Relaxed structures: Fr2HfF6

In Fr2HfF6, every F atom was replaced by H or Cl. Each began in the structure of Fr2HfF6, and the atoms and the lattice relaxed within its symmetry.

Fr2HfF6 (P-3m1), relaxed in PBEsol (VASP):
{"group": "P-3m1", "cell": {"a": 6.427, "c": 5.056}, "sites": [["F", "6i", 0.1494, 0.2988, 0.2188], ["Fr", "2d", "1/3", "2/3", 0.6958], ["Hf", "1a", 0, 0, 0]]}

Fr2HfF6 (P-3m1), relaxed in r2SCAN (VASP):
{"group": "P-3m1", "cell": {"a": 6.489, "c": 5.035}, "sites": [["F", "6i", 0.148, 0.2961, 0.2195], ["Fr", "2d", "1/3", "2/3", 0.6968], ["Hf", "1a", 0, 0, 0]]}

Fr2HfF6 (P-3m1), relaxed in SG4 (VASP):
{"group": "P-3m1", "cell": {"a": 6.479, "c": 5.153}, "sites": [["F", "6i", 0.1482, 0.2964, 0.2153], ["Fr", "2d", "1/3", "2/3", 0.6938], ["Hf", "1a", 0, 0, 0]]}

Fr2HfH6 (P-3m1), relaxed in PBEsol (VASP):
{"group": "P-3m1", "cell": {"a": 6.432, "c": 4.831}, "sites": [["Fr", "2d", "1/3", "2/3", 0.7022], ["H", "6i", 0.1494, 0.2988, 0.2152], ["Hf", "1a", 0, 0, 0]]}

Fr2HfH6 (P-3m1), relaxed in r2SCAN (VASP):
{"group": "P-3m1", "cell": {"a": 6.539, "c": 5.071}, "sites": [["Fr", "2d", "1/3", "2/3", 0.6957], ["H", "6i", 0.1455, 0.291, 0.2077], ["Hf", "1a", 0, 0, 0]]}

Fr2HfH6 (P-3m1), relaxed in SG4 (VASP):
{"group": "P-3m1", "cell": {"a": 6.45, "c": 4.83}, "sites": [["Fr", "2d", "1/3", "2/3", 0.7053], ["H", "6i", 0.1491, 0.2981, 0.2148], ["Hf", "1a", 0, 0, 0]]}

Fr2HfCl6 (P-3m1), relaxed in PBEsol (VASP):
{"group": "P-3m1", "cell": {"a": 7.296, "c": 6.042}, "sites": [["Cl", "6i", 0.1591, 0.3183, 0.2289], ["Fr", "2d", "1/3", "2/3", 0.7357], ["Hf", "1a", 0, 0, 0]]}

Fr2HfCl6 (P-3m1), relaxed in r2SCAN (VASP):
{"group": "P-3m1", "cell": {"a": 7.405, "c": 6.11}, "sites": [["Cl", "6i", 0.1576, 0.3152, 0.2273], ["Fr", "2d", "1/3", "2/3", 0.7304], ["Hf", "1a", 0, 0, 0]]}

Fr2HfCl6 (P-3m1), relaxed in SG4 (VASP):
{"group": "P-3m1", "cell": {"a": 7.369, "c": 6.233}, "sites": [["Cl", "6i", 0.1575, 0.3149, 0.2224], ["Fr", "2d", "1/3", "2/3", 0.7447], ["Hf", "1a", 0, 0, 0]]}
